Relaxed structures from a DFT study of In on Si's site next to interstitial H in Si (Fd-3m)

They can include metastable forms, forms that only their symmetry keeps from distorting, and reference structures, such as a clean host or a free molecule. Many lattices were held, and may come from another functional. Learned potentials proposed many of the starting structures, and made any amorphous part.

A supercell with the defect (1 H, 1 In and 63 Si atoms), relaxed in r2SCAN:
65
Lattice="10.8884 0 0 0 0 10.8885 0 -10.8885 0" pbc="T T T"
Si 0.695 -10.218 0.676
Si 3.4 -7.492 0.686
Si 8.858 -7.499 0.673
Si 0.65 -4.791 0.693
Si 6.123 -4.781 0.689
Si 8.853 -2.029 0.688
Si 6.233 -10.079 0.822
Si 3.265 -2.249 0.826
Si 10.22 -8.857 2.036
Si 2.042 -6.129 2.046
Si 7.496 -6.141 2.039
Si 10.206 -3.4 2.048
Si 4.78 -8.785 2.104
Si 4.77 -3.461 2.094
Si 2.021 -0.709 2.068
Si 7.513 -0.674 2.075
Si 3.409 -10.216 3.397
Si 8.862 -10.21 3.416
Si 0.683 -7.495 3.405
Si 3.399 -4.79 3.435
Si 8.847 -4.776 3.399
Si 0.668 -2.041 3.419
Si 6.126 -2.047 3.405
Si 6.119 -7.439 3.454
Si 10.227 -0.669 4.743
Si 2.05 -8.854 4.759
Si 7.488 -8.841 4.763
Si 4.756 -6.105 4.801
Si 10.212 -6.129 4.765
Si 2.041 -3.401 4.767
Si 7.489 -3.413 4.757
Si 4.77 -0.681 4.759
Si 0.658 -10.202 6.108
Si 6.135 -10.219 6.118
Si 3.416 -7.493 6.118
Si 8.84 -7.483 6.13
Si 0.693 -4.777 6.129
Si 6.118 -4.757 6.141
Si 8.915 -2.067 6.061
Si 3.391 -2.022 6.121
Si 7.601 -0.686 7.375
Si 4.777 -8.836 7.465
Si 10.205 -8.836 7.487
Si 2.053 -6.139 7.484
Si 7.48 -6.126 7.495
Si 4.732 -3.406 7.476
Si 10.223 -3.414 7.485
Si 1.998 -0.668 7.452
Si 6.36 -2.201 8.637
Si 3.27 -10.084 8.72
Si 8.856 -10.22 8.843
Si 0.684 -2.047 8.849
Si 6.123 -7.497 8.855
Si 0.643 -7.448 8.855
Si 3.398 -4.779 8.862
Si 8.857 -4.78 8.852
H 5.834 -1 9.342
Si 1.994 -8.797 10.188
Si 7.505 -8.843 10.204
Si 4.766 -6.135 10.213
Si 10.188 -6.121 10.223
Si 1.99 -3.461 10.213
Si 7.526 -3.436 10.232
Si 10.218 -0.683 10.206
In 4.451 -0.458 10.507

A supercell with the defect (1 H, 1 In and 63 Si atoms), relaxed in HSE06:
65
Lattice="10.8884 0 0 0 0 10.8885 0 -10.8885 0" pbc="T T T"
Si 0.695 -10.218 0.676
Si 3.4 -7.492 0.686
Si 8.858 -7.499 0.674
Si 0.649 -4.792 0.693
Si 6.123 -4.782 0.69
Si 8.853 -2.029 0.689
Si 6.233 -10.078 0.823
Si 3.263 -2.251 0.828
Si 10.221 -8.857 2.036
Si 2.042 -6.129 2.045
Si 7.496 -6.141 2.039
Si 10.207 -3.4 2.048
Si 4.781 -8.785 2.104
Si 4.771 -3.462 2.096
Si 2.02 -0.709 2.069
Si 7.514 -0.673 2.076
Si 3.409 -10.216 3.396
Si 8.862 -10.209 3.417
Si 0.683 -7.495 3.405
Si 3.398 -4.79 3.435
Si 8.847 -4.776 3.4
Si 0.667 -2.042 3.42
Si 6.126 -2.047 3.405
Si 6.119 -7.439 3.455
Si 10.226 -0.669 4.744
Si 2.05 -8.854 4.759
Si 7.488 -8.841 4.764
Si 4.757 -6.105 4.8
Si 10.213 -6.13 4.764
Si 2.041 -3.402 4.766
Si 7.489 -3.412 4.757
Si 4.77 -0.681 4.759
Si 0.658 -10.202 6.108
Si 6.134 -10.219 6.118
Si 3.416 -7.493 6.118
Si 8.84 -7.484 6.13
Si 0.692 -4.777 6.129
Si 6.119 -4.757 6.141
Si 8.914 -2.067 6.061
Si 3.39 -2.022 6.121
Si 7.6 -0.685 7.376
Si 4.777 -8.835 7.464
Si 10.206 -8.837 7.487
Si 2.053 -6.139 7.484
Si 7.48 -6.126 7.495
Si 4.732 -3.408 7.474
Si 10.223 -3.414 7.485
Si 1.998 -0.668 7.451
Si 6.359 -2.202 8.637
Si 3.269 -10.082 8.72
Si 8.857 -10.22 8.843
Si 0.684 -2.047 8.85
Si 6.123 -7.497 8.855
Si 0.642 -7.448 8.855
Si 3.397 -4.779 8.862
Si 8.857 -4.78 8.852
H 5.838 -0.996 9.34
Si 1.993 -8.796 10.188
Si 7.506 -8.841 10.204
Si 4.766 -6.135 10.213
Si 10.187 -6.121 10.222
Si 1.989 -3.462 10.212
Si 7.527 -3.437 10.233
Si 10.218 -0.683 10.206
In 4.451 -0.459 10.507

A supercell with the defect (1 H, 1 In and 63 Si atoms), relaxed in PBEsol:
65
Lattice="10.8884 0 0 0 0 10.8885 0 -10.8885 0" pbc="T T T"
Si 0.701 -10.222 0.674
Si 3.398 -7.496 0.687
Si 8.857 -7.515 0.669
Si 0.643 -4.793 0.7
Si 6.126 -4.788 0.691
Si 8.853 -2.028 0.69
Si 6.22 -10.083 0.822
Si 3.265 -2.276 0.825
Si 10.225 -8.862 2.035
Si 7.499 -6.152 2.034
Si 2.042 -6.131 2.045
Si 4.78 -8.779 2.111
Si 4.777 -3.473 2.102
Si 10.204 -3.397 2.053
Si 2.032 -0.714 2.056
Si 7.51 -0.674 2.074
Si 3.411 -10.22 3.39
Si 8.856 -10.206 3.413
Si 0.683 -7.497 3.406
Si 3.393 -4.792 3.438
Si 8.846 -4.783 3.397
Si 0.67 -2.034 3.416
Si 6.127 -2.048 3.406
Si 6.115 -7.427 3.463
Si 10.225 -0.662 4.74
Si 2.052 -8.86 4.754
Si 7.485 -8.836 4.762
Si 4.75 -6.096 4.815
Si 10.212 -6.131 4.766
Si 2.037 -3.399 4.765
Si 7.486 -3.421 4.755
Si 4.771 -0.682 4.758
Si 8.924 -2.081 6.048
Si 0.654 -10.197 6.109
Si 6.14 -10.223 6.117
Si 3.42 -7.507 6.118
Si 8.836 -7.481 6.131
Si 0.695 -4.781 6.13
Si 3.386 -2.019 6.118
Si 6.112 -4.744 6.157
Si 1.993 -0.668 7.449
Si 7.612 -0.694 7.361
Si 4.784 -8.845 7.469
Si 10.204 -8.83 7.491
Si 2.057 -6.148 7.48
Si 7.474 -6.124 7.498
Si 4.721 -3.39 7.49
Si 10.225 -3.419 7.486
Si 3.271 -10.09 8.724
Si 6.349 -2.174 8.651
Si 8.857 -10.226 8.836
Si 0.684 -2.048 8.849
Si 6.123 -7.499 8.858
Si 0.638 -7.44 8.86
Si 3.395 -4.785 8.861
Si 8.846 -4.773 8.852
H 5.915 -0.877 9.322
Si 7.501 -8.856 10.199
Si 1.992 -8.797 10.187
Si 4.765 -6.138 10.216
Si 10.175 -6.116 10.228
Si 1.981 -3.474 10.208
Si 7.516 -3.427 10.237
Si 10.218 -0.684 10.205
In 4.455 -0.492 10.498

A supercell with the defect (1 H, 1 In and 63 Si atoms), relaxed in RPBE:
65
Lattice="10.8884 0 0 0 0 10.8885 0 -10.8885 0" pbc="T T T"
Si 0.7 -10.22 0.674
Si 3.4 -7.494 0.686
Si 8.857 -7.508 0.672
Si 0.645 -4.794 0.696
Si 6.126 -4.785 0.689
Si 8.854 -2.029 0.689
Si 6.23 -10.078 0.823
Si 3.253 -2.278 0.837
Si 10.224 -8.86 2.035
Si 2.043 -6.13 2.044
Si 7.498 -6.147 2.037
Si 4.782 -8.781 2.108
Si 4.778 -3.47 2.101
Si 10.206 -3.4 2.051
Si 2.023 -0.713 2.066
Si 7.513 -0.674 2.074
Si 3.411 -10.218 3.392
Si 8.86 -10.207 3.414
Si 0.684 -7.496 3.404
Si 3.396 -4.791 3.437
Si 8.847 -4.779 3.398
Si 0.666 -2.039 3.42
Si 6.128 -2.047 3.405
Si 6.118 -7.431 3.459
Si 10.225 -0.665 4.742
Si 2.052 -8.857 4.756
Si 7.488 -8.838 4.761
Si 4.754 -6.1 4.809
Si 10.214 -6.13 4.765
Si 2.04 -3.4 4.766
Si 7.488 -3.417 4.757
Si 4.771 -0.682 4.758
Si 0.657 -10.199 6.107
Si 6.139 -10.221 6.115
Si 3.418 -7.5 6.117
Si 8.84 -7.482 6.129
Si 0.695 -4.779 6.129
Si 6.116 -4.749 6.15
Si 8.921 -2.074 6.055
Si 3.39 -2.02 6.12
Si 1.995 -0.668 7.449
Si 7.608 -0.688 7.367
Si 4.784 -8.839 7.464
Si 10.206 -8.833 7.488
Si 2.056 -6.144 7.482
Si 7.478 -6.125 7.495
Si 4.727 -3.397 7.484
Si 10.225 -3.417 7.485
Si 6.357 -2.186 8.643
Si 3.266 -10.078 8.713
Si 8.859 -10.222 8.839
Si 0.685 -2.047 8.848
Si 6.125 -7.497 8.855
Si 0.639 -7.441 8.857
Si 3.398 -4.783 8.861
Si 8.851 -4.775 8.851
H 5.866 -0.948 9.338
Si 1.992 -8.793 10.186
Si 7.504 -8.849 10.2
Si 4.766 -6.138 10.214
Si 10.178 -6.119 10.225
Si 1.983 -3.472 10.208
Si 7.521 -3.431 10.235
Si 10.219 -0.684 10.205
In 4.429 -0.469 10.518
